Relaxed surfaces of LiGaTe2 (I-42d)

Miller indices refer to the conventional cell with roughly a = 6.4 Å, c = 11.8 Å. A slab's termination, or an adsorbate's site, needn't be the most stable one. Unless it was free, the lattice is the bulk crystal's, which may come from another functional.

A (110) slab with H2O added as an adsorbate (Ga4H2Li4OTe8), relaxed in r2SCAN with the first 8 atoms held:
19
Lattice="7.4336 0 0 -1.9625 7.1699 0 0 0 21.1816" pbc="T T F"
Te 3.02 6.337 5.526
Te 0.082 2.599 5.954
Li 2.668 3.744 6.26
Ga 7.043 0.101 6.521
Li 1.946 7.059 7.966
Ga -0.902 3.549 8.185
Te -0.71 6.189 8.208
Te 4.054 2.673 8.337
Te 0.309 2.688 10.359
Ga 2.791 3.536 10.483
Te 2.998 6.18 10.49
Li -1.774 7.047 10.696
Ga 3.31 0.089 12.162
Te 3.822 2.58 12.709
Li -0.783 3.456 12.84
Te -0.697 6.261 13.139
H 0.416 1.523 13.935
O 0.334 2.489 14.028
H 1.257 2.785 14.027
